Trigonal CaAu4P2 from first principles

This crystal was derived from SrAu4Sb2 (R-3m; itself a constructed crystal) by replacing Sr by Ca, then replacing Sb by P.

How was it computed?
VASP relaxed the cell in r2SCAN, with PBE PAW potentials (P, Ca_sv, Au), a 450 eV cutoff, Gaussian smearing of 0.1 eV. A copy was also relaxed with PBEsol (VASP), the machine-learned potential PET-MAD-S 1.6 and SOGGA (VASP).

Computing times, on virtual CPUs of a shared AMD EPYC server
Method | k-points | One run
r2SCAN (VASP) | 9×9×9 | 5.4 min on 2 CPUs
PBEsol (VASP) | 9×9×9 | 3.8 min on 1 CPU
SOGGA (VASP) | 9×9×9 | 3.7 min on 1 CPU
HSE06 (VASP) | 8×8×8 | 64 min on 16 CPUs
PET-MAD-S 1.6 | n/a | under 1 s on 1 CPU
One run is the wall time to compute the 7-atom cell from scratch, at fixed geometry with those k-points, plus any analysis of its bands, orbitals and charges, which differs between methods. HSE06 (VASP) takes its exact exchange from every second k-point along each axis.

A machine-learned potential finds that this structure, once disturbed, distorts and gains at least 114 meV per atom. The formation energy's elemental references include orthorhombic P. SOGGA is a GGA for solids, which keeps the gradient expansion to second order. The density of states is a broadened average over interpolated bands, and can be 20% or more from the value at the Fermi level itself.

Where are the atoms?
The crystal is trigonal (R-3m). Its primitive cell in POSCAR format:
CaAu4P2
1.0
-2.2118 3.831 0
2.2118 3.831 0
-2.2118 -1.277 -7.8802
Ca P Au
1 2 4
Direct
0 0 0
0.2568 0.4864 0.2296
0.7432 0.5136 0.7704
0.1496 0.7008 0.5511
0.8504 0.2992 0.4489
0.4153 0.1695 0.7542
0.5847 0.8305 0.2458

What does the calculation predict?
Method | Formation energy (eV/atom) | Volume per atom (Å³) | Bulk modulus (GPa) | Density of states at E_F (states/eV per atom)
r2SCAN | −0.278 | 19.08 | n/a | 0.15
PBEsol | −0.279 | 18.31 | n/a | 0.20
PET-MAD-S 1.6 | −0.289 | 19.07 | 83 | n/a
SOGGA | −0.269 | 17.99 | n/a | 0.20

It has no band gap in r2SCAN, and the states at the Fermi level are mainly Au d and P p. It has none in HSE06 either.

What is known of its stability?
At 0 K, PET-MAD-S 1.6 finds it unstable, with imaginary vibration at the zone centre (down to 54i cm⁻¹).